Relaxed surfaces of ErCdHg2 (Fm-3m)

Miller indices refer to the conventional cell with roughly a = 7.0 Å. A slab's termination, or an adsorbate's site, needn't be the most stable one. Unless it was free, the lattice is the bulk crystal's, which may come from another functional.

A (110) slab (6 Cd, 6 Er and 12 Hg atoms), relaxed in LDA:
24
Lattice="4.8973 0 0 0 6.9259 0 0 0 27.5234" pbc="T T F"
Hg 2.449 1.742 7.408
Hg 2.449 5.184 7.408
Er 0 0 7.748
Cd 0 3.463 7.669
Er 2.449 3.463 10
Cd 2.449 0 10.089
Hg 0 1.733 10.111
Hg 0 5.193 10.111
Hg 2.449 1.749 12.498
Cd 0 3.463 12.544
Hg 2.449 5.177 12.498
Er 0 0 12.579
Er 2.449 3.463 14.944
Cd 2.449 0 14.98
Hg 0 1.714 15.025
Hg 0 5.212 15.025
Hg 2.449 1.73 17.412
Cd 0 3.463 17.435
Hg 2.449 5.195 17.412
Er 0 0 17.524
Er 2.449 3.463 19.775
Cd 2.449 0 19.854
Hg 0 1.721 20.115
Hg 0 5.205 20.115

A (111) slab (4 Cd, 4 Er and 8 Hg atoms), relaxed in LDA with the first 6 atoms held:
16
Lattice="4.8973 0 0 -2.4487 4.2412 0 0 0 30.275" pbc="T T F"
Hg 0 0 12.638
Er 0 2.827 13.638
Hg 2.449 1.414 14.638
Cd 0 0 15.637
Hg 0 2.827 16.637
Er 2.449 1.414 17.637
Cd 0 2.827 7.857
Hg 2.449 1.414 8.252
Er 0 0 9.537
Hg 0 2.827 10.699
Cd 2.449 1.414 11.532
Hg 0 0 18.667
Cd 0 2.827 19.561
Hg 2.449 1.414 20.845
Er 0 0 21.622
Hg 0 2.827 22.534

A (331) slab (14 Cd, 14 Er and 28 Hg atoms), relaxed in LDA:
56
Lattice="4.8973 0 0 0 21.347 0 0 0 26.4024" pbc="T T F"
Cd 0 3.175 7.842
Hg 2.449 1.628 7.947
Hg 0 12.157 8.369
Er 0 0.052 8.593
Hg 0 8.829 8.62
Hg 2.449 19.695 8.607
Er 2.449 10.51 8.68
Hg 0 5.751 9.065
Cd 0 18.119 9.212
Cd 2.449 7.306 9.305
Hg 2.449 16.445 9.267
Er 2.449 4.035 9.856
Er 0 14.783 9.898
Hg 2.449 13.054 10.203
Hg 0 2.327 10.556
Cd 2.449 0.583 10.878
Cd 0 11.111 11.08
Hg 0 20.234 11.288
Hg 2.449 9.479 11.377
Er 0 7.804 11.517
Er 2.449 18.555 11.505
Hg 2.449 6.133 12.029
Hg 0 16.87 12.003
Cd 2.449 15.232 12.291
Cd 0 4.576 12.364
Hg 0 13.584 12.644
Hg 2.449 2.879 12.764
Er 0 1.124 13.201
Er 2.449 11.797 13.201
Hg 2.449 20.715 13.639
Hg 0 10.01 13.759
Cd 0 19.018 14.038
Cd 2.449 8.363 14.111
Hg 0 6.724 14.4
Hg 2.449 17.461 14.373
Er 2.449 5.039 14.898
Er 0 15.79 14.885
Hg 2.449 14.115 15.025
Hg 0 3.36 15.114
Cd 0 12.483 15.323
Cd 2.449 1.664 15.525
Hg 0 21.267 15.847
Hg 2.449 10.54 16.199
Er 0 8.811 16.504
Er 2.449 19.559 16.546
Hg 2.449 7.149 17.136
Cd 2.449 16.288 17.098
Cd 0 5.475 17.191
Hg 0 17.843 17.337
Er 2.449 13.084 17.722
Er 0 2.195 17.809
Hg 2.449 3.899 17.796
Hg 0 14.765 17.783
Hg 0 11.437 18.034
Hg 2.449 0.619 18.455
Cd 0 20.419 18.56

A (211) slab (8 Cd, 8 Er and 16 Hg atoms), relaxed in LDA:
32
Lattice="4.8973 0 0 0 11.996 0 0 0 25.1762" pbc="T T F"
Hg 2.449 2.922 7.649
Hg 2.449 8.915 7.79
Cd 2.449 6.039 7.938
Er 2.449 11.95 7.959
Hg 0 4.685 8.545
Hg 0 10.616 8.68
Cd 0 1.74 8.876
Er 0 7.688 9.087
Er 2.449 4.085 10.432
Hg 2.449 1.119 10.594
Cd 2.449 9.988 10.568
Hg 2.449 7.036 10.726
Er 0 11.842 11.625
Hg 0 2.913 11.733
Cd 0 5.826 11.844
Hg 0 8.839 11.876
Cd 2.449 2.171 13.332
Hg 2.449 11.155 13.3
Hg 2.449 5.085 13.443
Er 2.449 8.151 13.551
Hg 0 0.961 14.45
Hg 0 6.878 14.582
Cd 0 10.005 14.608
Er 0 3.912 14.744
Er 2.449 0.309 16.089
Cd 2.449 6.257 16.3
Hg 2.449 9.377 16.496
Hg 2.449 3.312 16.631
Cd 0 1.958 17.238
Er 0 8.043 17.217
Hg 0 11.078 17.387
Hg 0 5.075 17.527
